Relaxed surfaces of Ir4As3Sb9 (R3)

Miller indices refer to the conventional cell with roughly a = 12.9 Å, c = 7.9 Å. A slab's termination, or an adsorbate's site, needn't be the most stable one. Unless it was free, the lattice is the bulk crystal's, which may come from another functional.

A (02-21) slab (9 As, 12 Ir and 27 Sb atoms), relaxed in r2SCAN with the first 16 atoms held:
48
Lattice="9.1306 0 0 -0.0397 9.1305 0 0 0 26.6421" pbc="T T F"
Sb 7.583 3.227 11.732
Sb 1.377 3.359 11.733
As 1.373 6.058 11.727
Sb 7.636 6.055 11.725
Sb 4.45 7.733 13.026
Sb 1.212 0.081 13.212
As 7.644 0.087 13.22
Sb 4.477 1.527 13.159
Ir 2.132 2.385 14.048
Ir 2.15 6.893 13.953
Ir 6.772 6.988 13.991
Ir 6.826 2.295 14.081
As 9.037 3.152 14.893
Sb 3.069 4.647 14.917
Sb 5.897 4.64 14.852
Sb 9.023 6.02 14.896
Sb 2.821 7.614 7.044
Sb 3.191 1.415 7.136
As 5.955 1.632 7.141
Sb 5.62 8.143 7.385
Sb 9.029 6.126 8.391
Sb 9.06 3.339 8.659
Sb 5.676 4.657 8.812
As 3.218 4.632 9.18
Ir 6.76 2.326 9.38
Ir 2.252 2.401 9.398
Ir 2.241 6.841 9.533
Ir 6.665 6.98 9.462
Sb 1.358 0.062 10.249
Sb 7.676 0.08 10.347
Sb 4.496 1.434 10.308
As 4.426 7.752 10.306
Sb 3.038 7.799 16.232
Sb 3.149 1.498 16.266
As 5.952 1.489 16.252
Sb 5.919 7.909 16.254
Sb 9.054 3.188 17.672
As 3.082 4.639 17.755
Sb 5.774 4.623 17.777
Sb 9.031 6.053 17.843
Ir 6.691 2.252 18.36
Ir 2.303 2.367 18.453
Ir 2.342 6.913 18.487
Ir 6.609 6.982 18.502
Sb 1.354 0.062 19.139
Sb 7.75 0.062 19.127
As 4.469 7.7 19.311
Sb 4.509 1.447 19.465

A (02-21) slab (9 As, 12 Ir and 27 Sb atoms), relaxed in r2SCAN with the first 16 atoms held:
48
Lattice="9.1306 0 0 -0.0397 9.1305 0 0 0 26.7224" pbc="T T F"
Sb 4.45 7.733 11.725
Sb 1.212 0.081 11.911
As 7.644 0.087 11.919
Sb 4.477 1.527 11.858
Ir 2.132 2.385 12.747
Ir 2.15 6.893 12.652
Ir 6.772 6.988 12.69
Ir 6.826 2.295 12.78
As 9.037 3.152 13.592
Sb 3.069 4.647 13.616
Sb 5.897 4.64 13.551
Sb 9.023 6.02 13.595
Sb 3.11 1.47 14.99
As 5.978 1.473 14.991
Sb 3.018 7.772 14.996
Sb 5.943 7.905 14.997
Sb 9.027 3.221 7.229
Sb 9.028 6.183 7.263
Sb 5.691 4.658 7.632
As 3.121 4.657 7.858
Ir 6.786 2.418 8.242
Ir 2.156 2.508 8.26
Ir 6.716 6.917 8.282
Ir 2.179 6.793 8.395
Sb 4.463 1.425 8.925
Sb 1.342 0.092 8.972
As 4.448 7.765 8.966
Sb 7.646 0.104 9.06
Sb 7.67 6.076 10.442
Sb 7.595 3.244 10.483
Sb 1.336 3.356 10.484
As 1.331 6.063 10.475
Sb 9.107 3.161 16.33
As 3.126 4.615 16.494
Sb 5.805 4.623 16.508
Sb 9.044 6.046 16.464
Ir 6.798 2.319 17.201
Ir 2.304 2.404 17.275
Ir 6.711 6.937 17.337
Ir 2.311 6.833 17.359
Sb 7.899 0.069 17.642
As 4.5 7.854 17.905
Sb 1.399 0.061 18.158
Sb 4.554 1.36 18.272
As 1.137 5.754 19.196
Sb 7.583 3.147 19.629
Sb 1.404 3.193 19.649
Sb 7.627 6.077 19.693

A (10-11) slab (6 As, 8 Ir and 18 Sb atoms), relaxed in r2SCAN with the first 11 atoms held:
32
Lattice="7.8959 0 0 -2.6167 7.4497 0 0 0 26.3133" pbc="T T F"
Ir 6.545 3.711 11.359
Ir 1.333 7.335 11.399
Sb 4.203 4.353 12.337
Sb 2.589 1.912 12.431
Sb -0.016 5.523 12.683
Sb 6.893 2.392 13.63
Sb 5.216 0.114 13.671
Sb -1.67 6.719 14.641
Ir 1.33 1.877 14.748
As 1.645 4.363 14.713
Ir 3.863 5.52 14.661
Sb -0.091 3.787 7.21
Sb 1.732 6.051 7.157
Sb 3.523 2.975 8.137
Ir 1.201 1.756 8.35
Ir 3.958 5.536 8.521
As 7.165 0.406 8.594
As -1.624 4.954 9.223
Sb -0.046 7.125 9.163
Sb 5.368 1.702 10.092
Sb 0.997 3.156 10.424
As 2.603 5.444 10.453
As 3.556 1.312 15.662
Sb 5.131 3.492 15.667
Sb 0.09 5.487 16.673
As 0.038 1.679 16.892
Sb 3.698 6.83 16.965
Ir 3.868 0.167 17.703
Ir 6.547 3.586 17.744
Sb 1.536 0.615 18.879
Sb 5.19 1.863 18.97
Sb 5.289 5.583 19.019

A (11-20) slab (6 As, 8 Ir and 18 Sb atoms), relaxed in r2SCAN with the first 11 atoms held:
32
Lattice="7.8959 0 0 2.6626 7.482 0 0 0 26.1836" pbc="T T F"
Ir 1.33 3.737 11.401
Ir 6.612 7.323 11.441
Sb 5.216 1.921 12.385
As 3.572 4.271 12.388
As 7.93 5.53 12.581
Sb 0.946 2.336 13.602
Sb 2.601 0.042 13.653
Sb 9.483 6.637 14.491
Ir 6.479 1.751 14.649
Sb 6.274 4.354 14.607
Ir 3.928 5.469 14.555
Sb 6.122 6.049 7.123
Sb 7.917 3.783 7.199
Sb 4.214 2.876 8.092
Ir 6.541 1.792 8.289
Sb 0.729 0.4 8.411
Ir 3.854 5.402 8.379
Sb 7.912 7.133 9.15
As 9.474 4.934 9.213
Sb 2.522 1.7 10.175
Sb 6.905 3.084 10.415
Sb 5.17 5.365 10.511
As 4.268 1.237 15.6
Sb 2.733 3.436 15.615
Sb 7.868 5.481 16.73
Sb 4.23 6.722 16.906
Sb 7.737 1.578 16.968
Ir 3.964 0.158 17.681
Ir 1.467 3.539 17.79
As 2.776 1.866 18.683
As 6.155 0.402 18.793
Sb 2.506 5.661 18.972

A (12-32) slab (12 As, 16 Ir and 36 Sb atoms), relaxed in r2SCAN with the first 21 atoms held:
64
Lattice="9.1306 0 0 4.5256 14.4179 0 0 0 26.1091" pbc="T T F"
Sb 5.982 10.33 11.009
Sb 12.188 10.204 11.051
As 9.077 5.377 11.181
Ir 6.852 0.07 12.002
Ir 6.755 14.385 11.996
Sb 9.082 9.044 12.942
Sb 3.15 4.224 13.04
As 6.018 4.228 13.04
Sb 4.497 13.856 13.167
As 3.118 7.697 13.456
Sb 5.817 7.689 13.451
Ir 6.737 10.139 13.514
Ir 11.431 10.064 13.573
Sb 10.502 12.533 13.562
Sb 7.674 12.559 13.622
Sb 9.095 6.228 13.742
Sb 3.097 1.543 13.942
Sb 6.022 1.67 13.901
As 4.512 11.134 14.072
Ir 6.795 5.724 14.887
Ir 2.287 5.827 14.893
Sb 7.642 7.15 7.093
Sb 4.463 12.009 7.157
As 10.301 7.053 7.498
Sb 1.39 1.009 7.821
Sb 10.286 10.649 7.784
Ir 11.237 13.059 7.865
Sb 7.644 1.151 7.98
Sb 4.476 9.25 7.983
Ir 6.785 12.919 8.011
Sb 1.457 4.468 8.098
As 7.738 10.701 8.059
Sb 7.702 4.406 8.203
As 9.025 13.695 8.422
Ir 11.316 8.624 9.091
Ir 6.798 8.718 9.085
Sb 4.532 3.28 9.771
As 5.923 12.92 10.214
Sb 12.263 12.909 10.165
Sb 9.04 8.034 10.263
Sb 1.267 1.936 10.559
As 7.691 1.955 10.62
Ir 2.18 4.37 10.629
Sb 5.931 6.747 10.65
Ir 6.866 4.287 10.704
Sb 3.111 6.789 10.732
Sb 4.53 0.522 10.804
Sb 7.713 9.886 15.946
As 10.505 9.88 15.87
Sb 9.102 0.315 16.002
Sb 4.54 5.082 15.985
Sb 1.369 3.756 16.228
Sb 7.808 3.756 16.226
Ir 2.396 1.396 16.342
Ir 6.709 1.472 16.326
As 7.699 13.484 16.263
Sb 10.382 13.453 16.316
Sb 4.505 11.886 16.672
As 4.547 2.448 16.851
Sb 10.546 7.356 16.913
Sb 7.635 7.178 17
Ir 11.203 11.402 17.528
Ir 6.961 11.672 17.567
Sb 9.088 11.398 18.894
